Relaxed crystal structures

LaPt2B (P6222), relaxed in PBE:
{"group": "P6_222", "cell": {"a": 5.565, "c": 8.025}, "sites": [["La", "3c", 0.5, 0, 0], ["Pt", "6i", 0.1548, 0.3096, 0], ["B", "3d", 0.5, 0, 0.5]]}

LaB8 (R-3m), relaxed in PBE:
{"group": "R-3m", "cell": {"a": 5.439, "c": 8.949}, "sites": [["La", "3a", 0, 0, 0], ["B", "6c", 0, 0, 0.2981], ["B", "18h", 0.1496, -0.1496, 0.4342]]}

LaPt4B4 (P42/n), relaxed in PBE:
{"group": "P4_2/n", "origin": 2, "cell": {"a": 8.146, "c": 3.799}, "sites": [["La", "2a", 0.25, 0.25, 0.25], ["Pt", "8g", 0.6646, 0.0792, 0.1737], ["B", "8g", 0.5313, 0.0781, 0.671]]}

La2Pt9B6 (P6/mmm), relaxed in PBE:
{"group": "P6/mmm", "cell": {"a": 6.15, "c": 8.123}, "sites": [["La", "1a", 0, 0, 0], ["La", "1b", 0, 0, 0.5], ["Pt", "3f", 0.5, 0, 0], ["Pt", "6i", 0.5, 0, 0.3324], ["B", "2d", "1/3", "2/3", 0.5], ["B", "4h", "1/3", "2/3", 0.1691]]}

La2Pt9B6 (R-3m), relaxed in PBE:
{"group": "R-3m", "cell": {"a": 9.801, "c": 9.288}, "sites": [["La", "6c", 0, 0, 0.2082], ["Pt", "9e", 0.5, 0, 0], ["Pt", "18h", 0.1623, -0.1623, 0.036], ["B", "18g", 0.3616, 0, 0.5]]}

PtB (I4/mmm), relaxed in PBE:
{"group": "I4/mmm", "cell": {"a": 3.835, "c": 7.559}, "sites": [["Pt", "4d", 0, 0.5, 0.25], ["B", "4e", 0, 0, 0.3867]]}

Pt4B3 (Cm), relaxed in PBE:
{"group": "Cm", "cell": {"a": 5.446, "b": 5.398, "c": 6.721, "beta": 99.83}, "sites": [["Pt", "4b", 0.25, 0.2497, 0], ["Pt", "4b", 0.1308, 0.2504, 0.4208], ["B", "2a", 0.0259, 0, 0.1664], ["B", "2a", 0.4052, 0, 0.5768], ["B", "2a", 0.4665, 0, 0.8363]]}

PtB3 (I4/mmm), relaxed in PBE:
{"group": "I4/mmm", "cell": {"a": 4.086, "c": 9.865}, "sites": [["Pt", "4d", 0, 0.5, 0.25], ["B", "4e", 0, 0, 0.1376], ["B", "8i", 0.3024, 0, 0]]}

Pt5B4 (Cmcm), relaxed in PBE:
{"group": "Cmcm", "cell": {"a": 3.733, "b": 35.017, "c": 3.904}, "sites": [["Pt", "4c", 0, 0.9653, 0.25], ["Pt", "4c", 0, 0.8596, 0.25], ["Pt", "4c", 0, 0.749, 0.25], ["Pt", "4c", 0, 0.6424, 0.25], ["Pt", "4c", 0, 0.5291, 0.25], ["B", "4c", 0, 0.0627, 0.25], ["B", "4c", 0, 0.1115, 0.25], ["B", "4c", 0, 0.2798, 0.25], ["B", "4c", 0, 0.3288, 0.25]]}

Pt8B7 (Cm), relaxed in PBE:
{"group": "Cm", "cell": {"a": 5.436, "b": 5.416, "c": 14.218, "beta": 94.87}, "sites": [["Pt", "4b", 0.25, 0.2496, 0], ["Pt", "4b", 0.0789, 0.2503, 0.1968], ["Pt", "4b", 0.1316, 0.2502, 0.463], ["Pt", "4b", 0.1922, 0.25, 0.7301], ["B", "2a", 0.009, 0, 0.0775], ["B", "2a", 0.3368, 0, 0.269], ["B", "2a", 0.3647, 0, 0.3898], ["B", "2a", 0.8978, 0, 0.5362], ["B", "2a", 0.9259, 0, 0.657], ["B", "2a", 0.4586, 0, 0.8031], ["B", "2a", 0.484, 0, 0.9238]]}

Pt2B (P63/mmc), relaxed in PBE:
{"group": "P6_3/mmc", "cell": {"a": 2.938, "c": 10.429}, "sites": [["B", "2c", "1/3", "2/3", 0.25], ["Pt", "4f", "1/3", "2/3", 0.6163]]}
